Relaxed structures: In0.125Ga0.875As0.125P0.875/In0.375Al0.3125Ga0.3125As on GaAs(001)

Each layer is strained to the substrate's lattice, and an alloy is one quasirandom cell.

Bulk In0.375Al0.3125Ga0.3125As, strained in its (001) plane (5 Al, 16 As, 5 Ga and 6 In atoms), relaxed in r2SCAN+rVV10:
32
Lattice="7.9917 0 0 0 7.9917 0 0 0 11.9505" pbc="T T T"
Al 0.003 4.07 0.737
In 7.991 7.922 0.741
Al 3.995 4.047 0.755
Ga 3.991 7.912 0.754
As 2.005 4.105 2.156
As 5.989 4.113 2.151
As 2.087 7.89 2.268
As 5.898 7.892 2.265
In 2.034 2.035 3.735
In 5.955 2.038 3.733
Ga 2.036 5.961 3.735
Al 5.965 5.964 3.726
As 0 5.901 5.09
As 4.003 5.973 5.208
As 0 2.1 5.318
As 3.993 1.997 5.429
Al 0.002 4.072 6.711
Ga 3.994 4.052 6.728
In -0.001 7.927 6.718
Ga 3.991 7.919 6.73
As 2.004 4.102 8.134
As 5.989 4.111 8.129
As 2.088 7.892 8.242
As 5.898 7.893 8.239
In 2.037 2.032 9.712
In 5.952 2.036 9.709
Ga 2.039 5.962 9.706
Al 5.961 5.967 9.699
As 0 5.896 11.061
As 4.002 5.965 11.183
As 0 2.097 11.294
As 3.993 1.992 11.411

A superlattice of the two layers (8 Al, 27 As, 28 Ga, 12 In and 21 P atoms), relaxed in r2SCAN:
96
Lattice="7.9917 0 0 0 7.9917 0 0 0 34.117" pbc="T T T"
Ga 7.989 4.036 0.722
Ga 4.049 7.958 0.691
In 7.944 7.959 0.652
Ga 4.003 4.023 0.759
P 1.993 4.013 2.062
P 6.001 4.021 2.079
As 2.081 7.983 2.112
P 5.91 7.974 2.14
Ga 5.977 2.013 3.411
Ga 2.009 2.054 3.434
Ga 2.006 5.944 3.438
Ga 5.979 5.984 3.446
P 7.986 2.003 4.729
P 0.014 5.99 4.733
P 3.997 2.016 4.764
P 3.977 5.976 4.754
Ga 0.016 7.988 6.048
Ga 0.01 4 6.052
Ga 3.983 4.008 6.067
Ga 3.975 7.977 6.065
P 5.99 4.075 7.314
P 6.001 7.906 7.335
P 1.985 0.01 7.42
P 2.002 3.985 7.399
Ga 1.965 5.978 8.719
Ga 6.021 5.97 8.701
Ga 2.005 2.011 8.763
In 5.977 2.012 8.752
P 7.982 5.894 10.045
P 0.09 2.096 10.129
As 3.999 5.997 10.115
P 3.901 1.993 10.195
Ga 4.007 0.031 11.528
Ga 0.012 4.007 11.502
Ga 3.974 3.965 11.511
In 7.963 7.973 11.486
P 5.974 3.982 12.815
P 5.9 0.015 12.938
P 2.006 4.003 12.857
As 2.071 7.99 12.985
Ga 5.96 2.035 14.222
Ga 5.95 5.958 14.173
Ga 2.013 2.08 14.271
Ga 2.024 5.915 14.256
P 7.972 2.103 15.528
P 7.964 5.89 15.464
P 4 2.017 15.62
P 4.009 5.961 15.575
Al 4.009 4.012 16.929
Al 7.97 4.025 16.91
Ga 3.996 7.959 16.905
In 7.983 7.966 16.909
As 2.001 4.079 18.306
As 5.985 4.081 18.338
As 2.091 7.914 18.419
As 5.892 7.914 18.43
In 2.036 2.037 19.913
In 5.957 2.031 19.93
Ga 2.04 5.959 19.863
Al 5.964 5.965 19.871
As 0.004 5.901 21.233
As 4.002 5.975 21.355
As 0.007 2.098 21.498
As 3.99 1.997 21.608
Al 0.006 4.079 22.87
Ga 3.995 4.059 22.89
In 0.002 7.915 22.877
Ga 3.992 7.914 22.894
As 2.005 4.108 24.296
As 5.994 4.116 24.289
As 2.089 7.892 24.402
As 5.902 7.892 24.399
In 2.04 2.033 25.873
In 5.959 2.038 25.872
Ga 2.042 5.968 25.865
Al 5.966 5.969 25.86
As 0.005 5.9 27.218
As 4.005 5.967 27.335
As 0.006 2.092 27.462
As 3.997 1.986 27.574
Al 0.015 4.076 28.841
Al 3.994 4.051 28.852
In 0.003 7.914 28.863
Ga 3.995 7.901 28.873
As 5.991 4.136 30.23
As 2.015 4.119 30.265
As 2.093 7.875 30.394
As 5.901 7.878 30.388
In 2.047 2.041 31.828
In 5.958 2.064 31.794
Al 5.966 5.944 31.851
Ga 2.048 5.951 31.879
As 7.989 5.882 33.223
As 7.984 2.118 33.372
As 4.02 5.957 33.356
As 4.018 2.021 33.501
